Relaxed point defects in PbZrO3 (Pbam)

Each is one defect in a periodic cell, named by the atoms that it adds and removes. Nearby atoms may have rearranged, and its site needn't be the most stable one. Unless it was free, the lattice is the bulk crystal's, which may come from another functional.

One interstitial F atom (FO48Pb16Zr16, charge -1), loosely relaxed in r2SCAN:
81
Lattice="-5.9167 0 8.221 5.9167 0 8.221 0 11.8255 0" pbc="T T T"
O 0.101 2.9 1.803
Zr -1.442 7.404 2.035
O -0.213 9.034 2.003
Zr 1.401 4.482 2.058
O 0.017 5.977 2.188
O 0.094 0.104 2.343
Pb 1.788 7.489 4.043
Pb 1.003 1.6 4.109
O -1.46 1.781 4.098
O 1.581 4.169 4.099
Pb -1.837 4.49 4.127
O -1.714 7.776 4.098
O 1.432 10.104 4.097
Pb -1.095 10.25 4.088
O -2.968 5.9 5.761
O 0.073 0.092 5.852
O 2.928 5.936 5.866
O -0.039 5.931 6.011
Zr 1.39 4.492 6.141
O -2.929 11.765 6.116
Zr -1.56 1.447 6.187
Zr -1.445 7.414 6.158
O -0.189 9.015 6.202
Zr -4.406 10.335 6.155
Zr 1.527 10.399 6.187
O 3.122 3.053 6.301
O 0.12 2.882 6.391
O -2.818 3.056 6.429
O -3.195 8.704 6.402
O 2.747 8.728 6.4
O 3.101 11.678 6.418
Pb 4.163 4.287 8.146
Pb 4.562 10.451 8.122
O -1.18 1.158 8.25
O 4.743 1.156 8.17
Pb -4.743 1.547 8.25
Pb 1.169 1.546 8.181
O -4.155 4.78 8.216
O 1.768 4.775 8.2
O -1.779 7.101 8.205
O 4.143 7.088 8.217
Pb -4.173 7.425 8.25
Pb 1.743 7.434 8.159
O -4.821 10.595 8.18
O 1.095 10.597 8.236
Pb -1.748 4.286 8.279
Pb -1.342 10.448 8.292
O 0.112 2.904 9.878
O 3.071 3.024 9.968
O 2.702 8.684 10.022
O -2.791 11.647 10.005
O -2.826 3.023 10.093
O -3.209 8.688 10.058
O -0.277 9.066 10.149
Zr 4.361 1.451 10.236
Zr -1.431 7.367 10.244
Zr -4.389 10.404 10.225
Zr 1.423 4.428 10.255
Zr 1.512 10.343 10.261
O 3.024 11.733 10.294
Zr -1.511 1.464 10.43
O 0.021 5.935 10.418
O -2.963 5.916 10.554
O 0.063 0.077 10.677
O 2.976 5.882 10.659
F -2.549 0.703 12.316
Pb 1.291 1.454 12.334
O -0.836 2.266 12.32
O 1.64 4.048 12.321
Pb -1.756 4.531 12.344
Pb 1.797 7.364 12.303
O -1.688 7.69 12.318
O 1.379 9.997 12.316
Pb -1.144 10.207 12.316
O 0.042 0.055 13.948
Zr -1.507 1.46 14.214
O -0.027 5.899 14.216
Zr 1.414 4.435 14.388
Zr -1.447 7.378 14.391
O -0.26 9.051 14.483
O 0.138 2.879 14.753

One interstitial F atom (FO48Pb16Zr16, charge +1), loosely relaxed in r2SCAN:
81
Lattice="-5.9167 0 8.221 5.9167 0 8.221 0 11.8255 0" pbc="T T T"
O -0.134 8.921 1.801
O 0.227 2.741 1.998
Zr -1.424 7.343 2.095
Zr 1.41 4.405 2.18
O -0.022 5.837 2.264
O -0.136 11.699 2.383
Pb -1.816 4.331 4.039
O 1.295 10.001 4.134
Pb -1.206 10.369 4.073
Pb 1.319 1.546 4.24
O -1.579 1.768 4.159
O 1.691 4.024 4.193
Pb 1.691 7.208 4.228
O -1.562 7.737 4.151
O -3.029 5.949 5.825
O 2.9 5.932 5.796
O 0.043 5.892 5.941
O -0.172 11.663 5.886
O -3.124 0.129 6.091
Zr -1.431 7.304 6.143
O 2.739 0.136 6.2
Zr -1.491 1.418 6.216
Zr 4.374 1.431 6.174
O 0.36 2.568 6.158
Zr -4.384 10.295 6.216
Zr 1.479 10.294 6.181
Zr 1.363 4.396 6.419
O 2.823 8.773 6.435
O 3.204 3.149 6.475
O -2.611 3.228 6.516
O -3.029 8.793 6.587
O -0.125 8.871 6.572
Pb 1.315 1.316 8.122
Pb 4.378 4.297 8.248
Pb -4.191 7.394 8.25
Pb 1.768 7.467 8.244
Pb -1.275 10.218 8.224
O -4.783 10.714 8.239
O -1.116 1.248 8.277
O 4.725 1.212 8.251
Pb -4.721 1.414 8.265
O 0.075 4.225 8.307
Pb -1.966 4.401 8.266
O -4.129 4.706 8.251
O 2.249 4.986 8.254
O -1.797 6.672 8.258
O 4.217 7.091 8.252
Pb 4.693 10.224 8.274
O 1.177 10.725 8.262
O -3.071 8.757 9.912
O 3.151 3.123 10.049
O -2.632 3.19 9.973
O -0.19 8.952 10.008
Zr 1.422 4.494 10.121
O 2.81 8.766 10.08
O -3.07 0.033 10.31
Zr -1.582 1.348 10.321
Zr 4.374 1.427 10.322
Zr -4.41 10.289 10.307
Zr 1.495 10.316 10.305
Zr -1.448 7.323 10.355
O 2.841 0.046 10.462
F 0.203 2.738 10.47
O 0.085 5.973 10.578
O -3.012 5.92 10.699
O 2.904 5.941 10.692
O -0.075 11.799 10.716
O 1.704 4.071 12.303
Pb 1.69 7.247 12.28
Pb 1.375 1.313 12.436
O -1.714 1.762 12.353
O -1.583 7.735 12.356
O 1.29 10.009 12.376
Pb -1.149 10.286 12.402
Pb -1.836 4.348 12.498
O -0.108 11.752 14.044
O -0.038 5.831 14.24
Zr 1.406 4.407 14.299
Zr -1.434 7.338 14.416
O 0.236 2.73 14.494
O -0.136 8.946 14.653

One interstitial F atom (FO48Pb16Zr16, atomic moments summing to 0.9 μB), relaxed in r2SCAN:
81
Lattice="-5.9167 0 8.221 5.9167 0 8.221 0 11.8255 0" pbc="T T T"
O -0.215 8.979 1.858
O 0.164 2.772 1.962
Zr 1.413 4.402 2.108
Zr -1.419 7.331 2.098
Zr 1.485 10.304 2.088
O 0.019 5.896 2.253
O -0.09 11.744 2.395
O -1.467 1.74 4.129
Pb 1.787 7.313 4.144
O 1.263 9.988 4.133
Pb -1.202 10.342 4.063
Pb 1.161 1.596 4.159
O 1.666 4.041 4.185
O -1.615 7.733 4.161
Pb -1.791 4.352 4.264
O 2.932 5.892 5.741
O -3.006 5.915 5.857
O -0.156 11.676 5.947
O -3.113 0.086 6.095
O 2.814 0.059 6.14
O 0.298 2.612 6.107
O -0.031 5.818 6.071
Zr -1.547 1.413 6.198
Zr 4.349 1.402 6.185
Zr -1.427 7.328 6.188
Zr -4.409 10.308 6.206
Zr 1.489 10.325 6.167
O -2.715 3.135 6.338
Zr 1.454 4.43 6.322
O 2.782 8.733 6.369
O -3.098 8.768 6.485
O -0.154 8.896 6.497
O 3.134 3.06 6.598
Pb 1.275 1.533 8.074
O -4.27 4.633 8.248
O 2.26 5.202 8.249
Pb -4.155 7.395 8.247
Pb -1.203 10.205 8.203
Pb 4.683 10.215 8.249
O -4.794 10.663 8.245
O 4.756 1.153 8.252
Pb -4.739 1.439 8.27
O -1.177 1.4 8.281
O 0.693 3.89 8.314
Pb -1.783 4.323 8.264
Pb 4.377 4.262 8.25
O -1.788 7.028 8.258
O 4.184 7.165 8.258
Pb 1.721 7.589 8.253
O 1.2 10.546 8.259
O 3.091 3.041 9.93
O -3.174 8.7 10.049
O -0.241 8.996 10.085
O -2.753 3.088 10.154
Zr 1.531 4.497 10.23
O 2.736 8.704 10.174
Zr -1.612 1.353 10.338
Zr 4.345 1.41 10.309
Zr -1.425 7.332 10.307
Zr 1.493 10.362 10.31
O -3.026 11.794 10.346
O 0.045 5.905 10.448
F 0.14 2.791 10.505
O 2.922 11.787 10.465
O -2.972 5.884 10.672
O 2.972 5.899 10.749
O -0.045 11.818 10.663
O 1.683 4.056 12.318
Pb -1.828 4.367 12.315
Pb 1.793 7.361 12.309
O -1.623 7.725 12.349
O -1.521 1.751 12.385
O 1.265 9.985 12.376
Pb -1.161 10.247 12.373
Pb 1.198 1.422 12.498
O -0.09 11.754 14.068
O -0.05 5.838 14.264
Zr 1.402 4.414 14.371
Zr -1.441 7.323 14.413
O 0.212 2.726 14.537
O -0.183 8.956 14.628
